Relaxed structures: Fm-3m LaSb(100) on P42/mnm SnO2(100)

2 cells of LaSb(100) on 3 of SnO2(100), with [011] along [010]; the film is strained by +4.0% and +2.8% in the plane and −0.7% along its normal. The learned potential PET-MAD placed the film on the substrate, for up to three pairs of terminations. DFT then relaxed up to 6 Å on each side of the interface, with the rest of the substrate held and the rest of the film rigid, and the same atoms of each slab alone.

The interface (8 La, 48 O, 8 Sb and 24 Sn atoms), relaxed in r2SCAN+rVV10:
88
Lattice="0 4.7519 0 -9.6145 0 0 0 0 44.8" pbc="T T F"
O -6.41 1.725 7.194
O -3.206 1.725 7.194
O -0.001 1.725 7.194
Sn -8.013 2.321 8.228
Sn -4.808 2.321 8.228
Sn -1.603 2.321 8.228
O -6.41 3.425 9.087
O -3.205 3.425 9.087
O 0 3.425 9.087
O -8.013 0.973 9.745
O -4.809 0.973 9.745
O -1.604 0.973 9.745
Sn -6.411 0.005 10.63
Sn -3.206 0.005 10.63
Sn -0.001 0.005 10.63
O -8.013 3.822 11.537
O -4.809 3.822 11.537
O -1.604 3.822 11.537
O -6.41 1.451 12.089
O -3.205 1.451 12.089
O 0 1.451 12.089
Sn -8.012 2.376 13.002
Sn -4.807 2.376 13.002
Sn -1.602 2.376 13.002
O -6.41 3.3 13.925
O -3.205 3.3 13.925
O 0 3.3 13.925
O -8.012 0.923 14.454
O -4.807 0.923 14.454
O -1.602 0.923 14.454
Sn -6.41 0 15.378
Sn -3.205 0 15.378
Sn 0 0 15.378
O -8.012 3.828 16.301
O -4.807 3.828 16.301
O -1.602 3.828 16.301
O -6.41 1.452 16.83
O -3.205 1.452 16.83
O 0 1.452 16.83
Sn -8.012 2.376 17.754
Sn -4.807 2.376 17.754
Sn -1.602 2.376 17.754
O -6.41 3.3 18.677
O -3.205 3.3 18.677
O 0 3.3 18.677
O -8.012 0.923 19.206
O -4.807 0.923 19.206
O -1.602 0.923 19.206
Sn -6.41 0 20.13
Sn -3.205 0 20.13
Sn 0 0 20.13
O -8.027 3.806 21.002
O -4.793 3.806 21.002
O -1.602 3.818 21.067
O -6.409 1.377 21.623
O -3.161 1.44 21.626
O -0.043 1.44 21.626
Sn -8.055 2.376 22.449
Sn -4.763 2.376 22.449
Sn -1.602 2.428 22.622
O -6.409 3.347 23.162
O -9.576 3.391 23.444
O -3.242 3.391 23.444
O -8.015 1.059 24.02
O -4.802 1.059 24.02
O -1.601 1.014 24.153
Sn -6.409 4.72 24.553
Sn -9.565 0.001 25.044
Sn -3.252 0.001 25.044
O -1.601 3.676 25.748
O -7.779 3.765 25.686
O -5.038 3.765 25.686
La -6.408 3.329 27.578
Sb -8.902 1.009 27.783
Sb -3.913 1.009 27.783
La -1.6 3.306 27.966
La -8.793 0.92 31.043
La -4.016 0.92 31.043
Sb -6.407 3.297 31.013
Sb -1.6 3.315 31.176
Sb -8.817 0.923 34.278
Sb -4.01 0.923 34.278
La -6.399 3.3 34.335
La -1.592 3.3 34.335
La -8.806 0.93 37.402
La -3.999 0.93 37.402
Sb -6.409 3.298 37.572
Sb -1.602 3.298 37.572

The strained slab of Fm-3m LaSb(100) alone (8 La and 8 Sb atoms), relaxed in r2SCAN+rVV10:
16
Lattice="0 4.7519 0 -9.6145 0 0 0 0 23.04" pbc="T T F"
Sb -8.813 0.973 6.629
Sb -4.006 0.973 6.629
La -6.406 3.353 6.769
La -1.598 3.352 6.769
La -8.807 0.972 9.878
La -4 0.972 9.878
Sb -6.406 3.349 9.924
Sb -1.598 3.349 9.925
Sb -8.813 0.964 13.119
Sb -4.005 0.964 13.119
La -6.395 3.342 13.177
La -1.588 3.342 13.177
La -8.802 0.971 16.243
La -3.994 0.971 16.243
Sb -6.405 3.34 16.413
Sb -1.597 3.34 16.413
